Relaxed structures: R-3c TeO3(01-12) on Fm-3m KI(100)

1 cell of TeO3(01-12) on 1 of KI(100), with [01-1-1] along [011]; the film is strained by +1.6% and −4.3% in the plane and −0.2% along its normal. The learned potential PET-MAD placed the film on the substrate, for up to three pairs of terminations. DFT then relaxed up to 6 Å on each side of the interface, with the rest of the substrate held and the rest of the film rigid, and the same atoms of each slab alone.

The interface (6 I, 6 K, 36 O and 12 Te atoms), relaxed in r2SCAN+rVV10:
60
Lattice="4.9589 0 0 0 4.9589 0 0 0 56" pbc="T T F"
I 0.001 0.001 7.598
K 2.482 2.482 7.633
K 0.012 0.009 11.104
I 2.476 2.48 11.121
I 0 0 14.618
K 2.479 2.479 14.618
K 0 0 18.125
I 2.479 2.479 18.125
I 4.936 4.859 21.58
K 2.456 2.383 21.686
K 4.881 0.074 25.029
I 2.388 2.251 25.34
O 4.814 3.225 26.68
O 4.091 0.612 27.804
O 1.603 4.885 27.752
Te 0.024 3.898 28.336
Te 2.516 1.472 28.417
O 0.92 2.302 28.977
O 3.343 3.103 28.961
O 2.703 0.722 30.146
O 0.219 4.612 30.118
O 4.444 2.303 31.382
O 1.973 3.044 31.418
Te 2.855 1.431 31.921
Te 0.369 3.913 31.908
O 1.248 0.575 32.445
O 3.716 4.761 32.418
O 3.046 2.139 33.691
O 0.47 3.197 33.69
O 2.267 4.756 34.934
O 4.757 0.565 34.965
Te 3.136 1.426 35.461
Te 0.658 3.905 35.463
O 1.514 2.282 35.959
O 4.005 3.054 35.986
O 3.227 0.717 37.232
O 0.844 4.618 37.232
O 0.065 2.277 38.476
O 2.554 3.045 38.507
Te 3.415 1.425 39.005
Te 0.934 3.905 39.002
O 1.803 0.575 39.528
O 4.271 4.761 39.501
O 3.6 2.139 40.774
O 1.024 3.197 40.774
O 0.352 0.565 42.049
O 2.821 4.756 42.018
Te 1.209 3.891 42.516
Te 3.7 1.415 42.601
O 2.081 2.291 43.105
O 4.575 3.049 43.132
O 1.374 4.683 44.265
O 3.858 0.734 44.438
O 3.15 3.005 45.557
O 0.749 2.212 45.663
Te 1.549 3.911 45.946
Te 4.039 1.41 46.312
O 4.947 4.642 46.718
O 2.448 0.377 46.821
O 4.116 2.074 47.98

The strained slab of R-3c TeO3(01-12) alone (36 O and 12 Te atoms), relaxed in r2SCAN+rVV10:
48
Lattice="4.9589 0 0 0 4.9589 0 0 0 34.56" pbc="T T F"
O 4.876 3.143 6.562
O 1.616 4.835 7.749
O 4.071 0.566 7.85
Te 0.017 3.796 8.208
Te 2.514 1.306 8.58
O 3.323 2.985 8.881
O 0.928 2.215 8.96
O 0.195 4.455 10.101
O 2.672 0.548 10.261
O 4.419 2.163 11.416
O 1.956 2.899 11.445
Te 0.349 3.789 11.911
Te 2.84 1.306 12.005
O 1.232 0.447 12.492
O 3.7 4.633 12.465
O 3.03 2.011 13.738
O 0.454 3.069 13.737
O 4.74 0.438 15.013
O 2.251 4.628 14.982
Te 3.12 1.298 15.508
Te 0.642 3.777 15.51
O 1.498 2.154 16.007
O 3.989 2.927 16.034
O 3.21 0.59 17.279
O 0.828 4.49 17.279
O 0.049 2.149 18.523
O 2.538 2.917 18.554
Te 0.918 3.777 19.05
Te 3.398 1.297 19.052
O 4.255 4.633 19.548
O 1.786 0.447 19.576
O 3.584 2.011 20.821
O 1.008 3.069 20.821
O 0.336 0.438 22.096
O 2.805 4.628 22.065
Te 3.684 1.288 22.648
Te 1.192 3.764 22.563
O 2.065 2.163 23.153
O 4.559 2.921 23.18
O 1.358 4.556 24.313
O 3.841 0.607 24.485
O 3.134 2.877 25.604
O 0.733 2.084 25.711
Te 1.533 3.783 25.993
Te 4.023 1.283 26.359
O 4.931 4.514 26.765
O 2.432 0.25 26.868
O 4.1 1.946 28.027
